Relaxed structures: GaHfN2F

In GaHfN2F, every Ga atom was replaced by Al, Sc or In. Each began in the structure of GaHfN2F, and the atoms and the lattice relaxed within its symmetry.

InHfN2F (P-6m2), held on the lattice of GaHfN2F, relaxed in PBE (VASP):
{"group": "P-6m2", "cell": {"a": 3.426, "c": 6.116}, "sites": [["F", "1e", "2/3", "1/3", 0], ["Hf", "1f", "2/3", "1/3", 0.5], ["In", "1c", "1/3", "2/3", 0], ["N", "2h", "1/3", "2/3", 0.3224]]}
